Relaxed structures from a DFT study of interstitial B at the perfect 60° dislocation in Si (Fd-3m)

They can include metastable forms and reference structures, such as a clean host or a free molecule. Learned potentials proposed many of the starting structures, and made any amorphous part.

The defect in the dipole's cell (BSi576, charge +1, net moment 0.2 μB), relaxed in r2SCAN with forces of up to 0.17 eV/Å left:
577
Lattice="18.2425 -18.9558 -1.0481 21.6862 18.9558 0.6063 0 0 15.3992" pbc="T T T"
Si 23.878 -0.41 -0.194
Si 26.026 0.461 -0.207
Si 17.626 -2.754 -0.063
Si 19.826 -16.196 0.026
Si 22.111 -15.402 0.033
Si 22.252 -5.928 0.049
Si 15.477 -3.586 0.009
Si 22.094 -3.563 -0.036
Si 24.303 -2.754 -0.021
Si 15.451 -15.403 0.071
Si 22.276 -13.034 0.08
Si 24.549 -12.274 0.116
Si 17.846 -12.239 0.101
Si 17.889 -9.881 0.116
Si 24.59 -9.88 0.11
Si 20.099 -9.082 0.088
Si 20.042 -6.72 0.054
Si 26.831 -6.659 0.114
Si 15.643 -5.936 0.093
Si 29.067 -3.315 0.115
Si 15.639 -13.058 0.152
Si 13.546 -9.126 0.19
Si 26.846 -9.084 0.164
Si 13.501 -6.812 0.155
Si 29.084 -5.77 0.174
Si 11.294 -3.171 0.15
Si 31.474 -2.541 0.321
Si 10.89 -0.923 0.336
Si 11.348 -9.849 0.363
Si 9.125 -6.136 0.492
Si 38.814 -0.418 0.539
Si 32.132 -0.191 0.492
Si 6.91 -6.779 0.617
Si 9.139 -3.851 0.595
Si 34.452 0.47 0.587
Si 34.897 2.804 0.717
Si 4.987 -2.754 0.767
Si 30.948 3.898 0.817
Si 33.037 6.809 0.906
Si 5.431 -0.417 0.98
Si 7.705 0.31 1.046
Si 1.158 0.416 0.989
Si 8.4 2.617 1.139
Si 30.826 6.163 1.053
Si 28.806 3.11 1.168
Si 28.601 9.873 1.158
Si 10.845 3.287 1.342
Si 10.843 5.738 1.295
Si 26.484 6.749 1.261
Si 13.086 9.054 1.309
Si 26.421 9.086 1.273
Si 15.372 12.282 1.35
Si 24.302 13.063 1.347
Si 17.684 5.918 1.423
Si 24.318 5.93 1.378
Si 13.097 6.63 1.356
Si 19.897 6.714 1.419
Si 19.84 9.079 1.393
Si 15.336 9.878 1.36
Si 22.053 9.877 1.37
Si 22.094 12.238 1.394
Si 17.648 13.043 1.401
Si 17.798 15.419 1.444
Si 24.452 15.415 1.423
Si 15.631 2.729 1.489
Si 22.322 2.745 1.518
Si 17.841 3.552 1.504
Si 24.473 3.579 1.454
Si 20.101 16.2 1.473
Si 13.977 -0.451 1.673
Si 20.543 -0.413 1.707
Si 27.216 -0.341 1.747
Si 16.117 0.393 1.656
Si 22.723 0.401 1.7
Si 29.107 0.944 1.809
Si 18.75 -3.564 1.879
Si 25.532 -3.513 1.934
Si 14.375 -2.799 1.929
Si 20.933 -2.761 1.864
Si 16.499 -16.219 1.973
Si 18.745 -15.394 1.953
Si 18.929 -13.034 2.013
Si 21.169 -12.238 2.004
Si 21.217 -9.87 2.011
Si 16.8 -9.085 2.047
Si 23.455 -9.084 2.024
Si 16.736 -6.734 2.019
Si 23.413 -6.705 1.984
Si 18.919 -5.923 1.97
Si 25.649 -5.896 2.018
Si 27.787 -2.654 1.998
Si 14.59 -12.238 2.088
Si 14.617 -9.904 2.11
Si 27.974 -9.924 2.107
Si 30.225 -6.618 2.123
Si 12.434 -6.176 2.133
Si 12.361 -3.895 2.055
Si 32.505 -5.845 2.22
Si 32.622 -3.442 2.242
Si 10.24 -9.144 2.324
Si 34.976 -2.735 2.343
Si 10.228 -6.847 2.381
Si 35.502 -0.409 2.458
Si 37.771 0.397 2.467
Si 31.301 0.772 2.507
Si 5.867 -5.973 2.57
Si 8.12 -2.948 2.555
Si 5.935 -3.644 2.663
Si 33.996 3.652 2.71
Si 10.844 -0.889 2.781
Si 31.782 3.041 2.798
Si 34.071 5.98 2.8
Si 2.191 -0.399 2.914
Si 4.479 0.403 2.949
Si 8.565 -0.666 2.966
Si 4.953 2.741 3.005
Si 29.736 6.851 3.011
Si 7.3 3.464 3.066
Si 7.422 5.855 3.097
Si 29.703 9.148 3.06
Si 27.712 3.682 3.221
Si 27.586 6.023 3.188
Si 9.711 6.596 3.196
Si 11.962 9.901 3.213
Si 25.327 9.908 3.194
Si 25.349 12.242 3.248
Si 12.154 2.627 3.321
Si 14.292 5.877 3.299
Si 21.022 5.92 3.348
Si 16.524 6.7 3.332
Si 23.21 6.726 3.303
Si 16.481 9.083 3.293
Si 23.146 9.08 3.286
Si 18.719 9.872 3.314
Si 18.762 12.245 3.325
Si 21.007 13.034 3.328
Si 19.006 2.753 3.449
Si 25.604 2.785 3.371
Si 14.403 3.496 3.378
Si 21.193 3.56 3.428
Si 21.175 15.396 3.389
Si 23.423 16.221 3.373
Si 12.693 0.31 3.503
Si 17.226 -0.418 3.622
Si 19.391 0.405 3.606
Si 23.903 -0.406 3.65
Si 26.07 0.47 3.663
Si 22.099 -3.558 3.808
Si 17.632 -2.76 3.793
Si 24.315 -2.75 3.826
Si 19.811 -16.195 3.87
Si 15.482 -15.417 3.928
Si 22.098 -15.396 3.878
Si 22.271 -13.03 3.927
Si 17.848 -12.243 3.949
Si 20.101 -9.082 3.935
Si 20.045 -6.718 3.899
Si 15.64 -5.946 3.948
Si 22.258 -5.925 3.895
Si 15.485 -3.593 3.854
Si 11.217 -2.989 3.864
Si 15.639 -13.063 3.991
Si 24.545 -12.269 3.962
Si 17.89 -9.883 3.964
Si 24.59 -9.877 3.957
Si 26.847 -9.082 4.013
Si 26.835 -6.657 3.965
Si 29.089 -5.774 4.025
Si 29.086 -3.324 3.98
Si 13.549 -9.165 4.068
Si 13.512 -6.857 4.06
Si 11.344 -9.882 4.216
Si 31.516 -2.646 4.186
Si 9.134 -6.086 4.332
Si 32.184 -0.343 4.325
Si 9.131 -3.789 4.421
Si 38.795 -0.421 4.384
Si 34.478 0.418 4.387
Si 6.927 -6.768 4.468
Si 5.007 -2.75 4.631
Si 34.947 2.752 4.596
Si 1.128 0.419 4.83
Si 30.831 3.824 4.831
Si 33.032 6.768 4.763
Si 5.535 -0.426 4.869
Si 30.82 6.113 4.905
Si 7.878 0.29 4.983
Si 8.434 2.625 4.998
Si 28.617 9.874 5.019
Si 10.851 5.746 5.148
Si 26.449 6.843 5.083
Si 26.408 9.157 5.102
Si 28.729 3.001 5.218
Si 10.86 3.297 5.2
Si 24.318 5.94 5.223
Si 13.102 6.635 5.204
Si 13.09 9.06 5.156
Si 19.837 9.082 5.241
Si 15.342 9.872 5.209
Si 22.053 9.879 5.219
Si 22.092 12.241 5.245
Si 15.384 12.269 5.202
Si 24.307 13.054 5.199
Si 15.62 2.728 5.335
Si 24.496 3.586 5.302
Si 17.681 5.916 5.271
Si 19.895 6.714 5.268
Si 17.658 13.028 5.259
Si 17.822 15.396 5.311
Si 24.463 15.412 5.281
Si 20.106 16.193 5.328
Si 22.335 2.756 5.359
Si 17.836 3.547 5.352
Si 13.847 -0.497 5.496
Si 20.548 -0.411 5.541
Si 16.015 0.381 5.491
Si 22.714 0.411 5.528
Si 27.218 -0.348 5.634
Si 18.755 -3.567 5.73
Si 20.937 -2.758 5.71
Si 16.511 -16.224 5.841
Si 18.753 -15.398 5.813
Si 23.407 -6.711 5.833
Si 18.926 -5.926 5.819
Si 12.288 -3.727 5.817
Si 25.526 -3.521 5.785
Si 14.377 -2.804 5.766
Si 27.772 -2.658 5.842
Si 18.927 -13.038 5.866
Si 14.602 -12.264 5.941
Si 21.167 -12.242 5.856
Si 21.214 -9.874 5.861
Si 16.802 -9.088 5.896
Si 23.452 -9.09 5.874
Si 16.743 -6.734 5.868
Si 12.385 -6.052 5.949
Si 25.642 -5.902 5.868
Si 14.63 -9.938 5.969
Si 27.973 -9.925 5.956
Si 30.225 -6.627 5.977
Si 32.514 -5.886 6.081
Si 32.641 -3.502 6.112
Si 10.245 -9.13 6.162
Si 10.219 -6.828 6.218
Si 34.981 -2.753 6.201
Si 29.071 0.894 6.242
Si 35.488 -0.419 6.31
Si 37.767 0.392 6.323
Si 31.372 0.653 6.252
Si 5.88 -5.959 6.419
Si 8.18 -2.944 6.428
Si 5.977 -3.628 6.522
Si 34.008 3.636 6.558
Si 2.166 -0.398 6.739
Si 31.83 2.921 6.706
Si 34.082 5.963 6.655
Si 4.435 0.414 6.755
Si 4.945 2.746 6.844
Si 8.766 -0.721 6.924
Si 7.295 3.477 6.904
Si 7.418 5.862 6.94
Si 29.745 6.805 6.881
Si 29.723 9.12 6.919
Si 27.595 3.922 7.026
Si 27.514 6.195 7.023
Si 9.709 6.598 7.044
Si 14.29 5.869 7.15
Si 16.48 9.077 7.146
Si 23.147 9.084 7.136
Si 11.962 9.896 7.063
Si 25.331 9.909 7.062
Si 25.36 12.246 7.106
Si 12.157 2.595 7.179
Si 25.594 2.789 7.24
Si 14.401 3.485 7.23
Si 21.024 5.921 7.197
Si 16.523 6.694 7.184
Si 23.212 6.729 7.154
Si 18.718 9.867 7.17
Si 18.76 12.238 7.187
Si 21.003 13.031 7.182
Si 21.165 15.393 7.247
Si 23.409 16.218 7.22
Si 19.011 2.755 7.295
Si 21.201 3.56 7.276
Si 17.222 -0.413 7.439
Si 12.756 0.282 7.426
Si 19.399 0.406 7.44
Si 23.809 -0.407 7.494
Si 25.95 0.428 7.472
Si 17.625 -2.755 7.636
Si 19.819 -16.198 7.729
Si 22.106 -15.404 7.734
Si 20.041 -6.722 7.75
Si 22.25 -5.929 7.743
Si 15.475 -3.589 7.708
Si 22.092 -3.563 7.656
Si 24.297 -2.746 7.668
Si 15.48 -15.418 7.792
Si 22.274 -13.036 7.778
Si 24.547 -12.277 7.814
Si 17.846 -12.243 7.801
Si 17.888 -9.885 7.815
Si 24.588 -9.884 7.807
Si 20.098 -9.085 7.785
Si 26.829 -6.665 7.813
Si 15.64 -5.941 7.791
Si 29.074 -3.33 7.822
Si 11.295 -3.169 7.849
Si 15.639 -13.068 7.854
Si 13.544 -9.138 7.887
Si 26.844 -9.089 7.862
Si 13.498 -6.82 7.853
Si 29.081 -5.781 7.875
Si 31.508 -2.668 8.02
Si 10.891 -0.92 8.035
Si 11.343 -9.862 8.057
Si 32.225 -0.378 8.14
Si 9.126 -6.13 8.192
Si 38.811 -0.42 8.239
Si 6.915 -6.783 8.315
Si 9.14 -3.846 8.294
Si 34.488 0.417 8.255
Si 4.983 -2.749 8.464
Si 34.943 2.752 8.457
Si 28.905 0.982 8.629
Si 33.044 6.789 8.602
Si 5.427 -0.413 8.678
Si 7.703 0.31 8.745
Si 1.155 0.412 8.689
Si 8.398 2.617 8.836
Si 30.871 3.723 8.757
Si 30.867 6.046 8.776
Si 28.64 3.218 8.941
Si 28.606 9.866 8.859
Si 10.844 3.285 9.039
Si 10.843 5.735 8.992
Si 26.438 6.84 8.995
Si 13.087 9.047 9.005
Si 26.4 9.151 8.988
Si 24.302 13.056 9.05
Si 17.684 5.92 9.122
Si 24.307 5.936 9.08
Si 13.098 6.625 9.051
Si 19.898 6.714 9.12
Si 19.839 9.079 9.094
Si 15.341 9.857 9.067
Si 22.052 9.878 9.07
Si 22.091 12.239 9.095
Si 15.38 12.25 9.069
Si 17.651 13.029 9.121
Si 24.45 15.411 9.124
Si 15.633 2.729 9.187
Si 22.324 2.752 9.22
Si 17.843 3.553 9.201
Si 24.479 3.581 9.157
Si 17.803 15.403 9.188
Si 20.101 16.195 9.192
Si 13.98 -0.451 9.374
Si 20.536 -0.41 9.413
Si 27.172 -0.318 9.421
Si 16.122 0.393 9.359
Si 22.71 0.408 9.411
Si 18.751 -3.564 9.577
Si 25.516 -3.515 9.621
Si 14.377 -2.8 9.628
Si 20.935 -2.758 9.56
Si 16.501 -16.215 9.708
Si 18.747 -15.394 9.665
Si 18.93 -13.033 9.715
Si 21.168 -12.241 9.703
Si 21.213 -9.873 9.709
Si 16.797 -9.089 9.745
Si 23.449 -9.092 9.721
Si 16.735 -6.736 9.717
Si 23.402 -6.711 9.678
Si 18.92 -5.924 9.668
Si 25.633 -5.906 9.711
Si 27.755 -2.649 9.677
Si 14.583 -12.249 9.788
Si 14.611 -9.912 9.808
Si 27.965 -9.942 9.805
Si 30.204 -6.653 9.826
Si 12.435 -6.177 9.831
Si 12.363 -3.895 9.753
Si 30.908 0.623 9.771
Si 32.494 -5.892 9.938
Si 10.243 -9.145 10.019
Si 32.578 -3.503 9.968
Si 10.23 -6.847 10.076
Si 34.939 -2.738 10.078
Si 35.504 -0.41 10.162
Si 37.774 0.396 10.172
Si 5.864 -5.964 10.261
Si 8.12 -2.946 10.254
Si 5.934 -3.637 10.357
Si 33.962 3.631 10.404
Si 10.845 -0.889 10.48
Si 34.057 5.963 10.503
Si 2.185 -0.402 10.617
Si 4.474 0.401 10.65
Si 8.566 -0.665 10.665
Si 4.95 2.738 10.705
Si 29.745 6.818 10.703
Si 31.799 2.794 10.805
Si 7.298 3.458 10.764
Si 7.416 5.846 10.795
Si 29.714 9.125 10.75
Si 27.649 3.794 10.939
Si 27.555 6.099 10.894
Si 9.707 6.584 10.893
Si 11.956 9.877 10.909
Si 25.32 9.919 10.926
Si 12.154 2.626 11.02
Si 14.291 5.876 10.999
Si 16.525 6.696 11.038
Si 23.204 6.727 11.008
Si 16.481 9.078 11.005
Si 23.143 9.081 10.989
Si 18.721 9.865 11.021
Si 18.765 12.236 11.039
Si 25.347 12.25 10.963
Si 21.009 13.031 11.034
Si 19.004 2.753 11.149
Si 25.59 2.796 11.097
Si 14.404 3.495 11.077
Si 21.188 3.56 11.128
Si 21.018 5.919 11.052
Si 21.179 15.392 11.101
Si 23.426 16.216 11.079
Si 12.693 0.309 11.202
Si 17.231 -0.416 11.328
Si 19.397 0.406 11.317
Si 23.92 -0.39 11.353
Si 26.089 0.476 11.357
Si 22.102 -3.552 11.506
Si 17.636 -2.759 11.494
Si 24.314 -2.74 11.521
Si 19.813 -16.199 11.575
Si 22.096 -15.405 11.581
Si 15.506 -15.327 11.65
Si 22.261 -13.043 11.628
Si 17.871 -12.211 11.65
Si 20.11 -9.07 11.635
Si 20.05 -6.709 11.598
Si 15.643 -5.944 11.647
Si 22.26 -5.919 11.593
Si 15.489 -3.591 11.554
Si 11.217 -2.99 11.563
Si 30.638 -0.634 11.649
Si 15.668 -13.002 11.7
Si 24.531 -12.292 11.661
Si 17.901 -9.861 11.665
Si 24.564 -9.91 11.656
Si 26.812 -9.138 11.711
Si 26.767 -6.74 11.66
Si 28.993 -5.909 11.723
Si 28.915 -3.529 11.662
Si 13.552 -9.16 11.767
Si 13.515 -6.853 11.759
Si 31.23 -2.863 11.823
Si 11.348 -9.874 11.911
Si 9.135 -6.089 12.029
Si 9.133 -3.791 12.119
Si 38.783 -0.422 12.096
Si 34.675 0.631 12.091
Si 6.924 -6.758 12.152
Si 32.388 0.762 12.185
Si 5.011 -2.75 12.33
Si 34.969 2.93 12.369
Si 1.119 0.418 12.535
Si 33.034 6.781 12.467
Si 5.535 -0.426 12.569
Si 30.828 6.12 12.608
Si 7.878 0.289 12.683
Si 8.434 2.624 12.698
Si 28.808 2.938 12.74
Si 28.61 9.888 12.695
Si 30.906 3.841 12.796
Si 10.849 5.742 12.848
Si 26.458 6.827 12.828
Si 26.412 9.145 12.83
Si 10.86 3.295 12.899
Si 24.316 5.94 12.927
Si 13.101 6.631 12.905
Si 13.086 9.054 12.859
Si 19.839 9.076 12.946
Si 15.337 9.869 12.921
Si 22.053 9.876 12.923
Si 22.096 12.238 12.948
Si 15.375 12.268 12.922
Si 24.308 13.057 12.911
Si 15.619 2.728 13.036
Si 24.464 3.584 13.004
Si 17.68 5.913 12.976
Si 19.894 6.71 12.973
Si 17.65 13.029 12.966
Si 17.81 15.399 13.023
Si 24.469 15.413 12.987
Si 20.099 16.192 13.033
Si 22.316 2.751 13.065
Si 17.835 3.545 13.054
Si 13.845 -0.497 13.196
Si 16.013 0.381 13.193
Si 22.741 0.409 13.241
Si 29.348 0.684 13.166
Si 20.569 -0.41 13.253
Si 18.759 -3.566 13.432
Si 20.943 -2.759 13.413
Si 27.258 -0.321 13.354
Si 16.511 -16.209 13.542
Si 18.755 -15.395 13.514
Si 23.399 -6.714 13.536
Si 18.929 -5.924 13.52
Si 12.288 -3.728 13.516
Si 25.506 -3.528 13.486
Si 14.377 -2.804 13.466
Si 27.739 -2.667 13.545
Si 18.929 -13.033 13.567
Si 14.585 -12.26 13.647
Si 21.168 -12.242 13.558
Si 21.211 -9.873 13.563
Si 16.8 -9.086 13.598
Si 23.448 -9.094 13.575
Si 16.744 -6.731 13.569
Si 12.385 -6.052 13.648
Si 25.631 -5.913 13.568
Si 14.625 -9.935 13.672
Si 27.966 -9.934 13.658
Si 30.205 -6.64 13.676
Si 32.481 -5.833 13.772
Si 32.553 -3.411 13.787
Si 10.241 -9.135 13.861
Si 10.219 -6.833 13.916
Si 34.932 -2.704 13.87
Si 35.46 -0.374 14.04
Si 37.756 0.405 14.036
Si 5.883 -5.96 14.115
Si 8.182 -2.947 14.128
Si 5.98 -3.63 14.221
Si 31.394 1.294 14.256
Si 33.74 3.646 14.303
Si 2.167 -0.396 14.439
Si 34.064 5.957 14.364
Si 4.437 0.412 14.456
Si 4.949 2.743 14.545
B 31.777 3.219 14.5
Si 8.766 -0.724 14.624
Si 7.298 3.474 14.606
Si 7.416 5.858 14.641
Si 29.735 6.865 14.551
Si 29.699 9.161 14.599
Si 27.652 3.693 14.661
Si 27.579 6.027 14.698
Si 9.707 6.593 14.746
Si 23.151 9.081 14.839
Si 11.957 9.887 14.767
Si 25.337 9.902 14.777
Si 25.365 12.241 14.815
Si 12.156 2.595 14.88
Si 25.57 2.786 14.932
Si 14.399 3.485 14.932
Si 14.287 5.869 14.852
Si 21.025 5.918 14.901
Si 16.52 6.693 14.887
Si 23.213 6.726 14.857
Si 16.479 9.075 14.851
Si 18.717 9.864 14.869
Si 18.763 12.234 14.883
Si 21.005 13.029 14.88
Si 21.173 15.39 14.942
Si 23.413 16.222 14.919
Si 19.006 2.752 14.999
Si 21.192 3.557 14.98
Si 17.223 -0.413 15.139
Si 12.753 0.282 15.125
Si 19.4 0.404 15.14
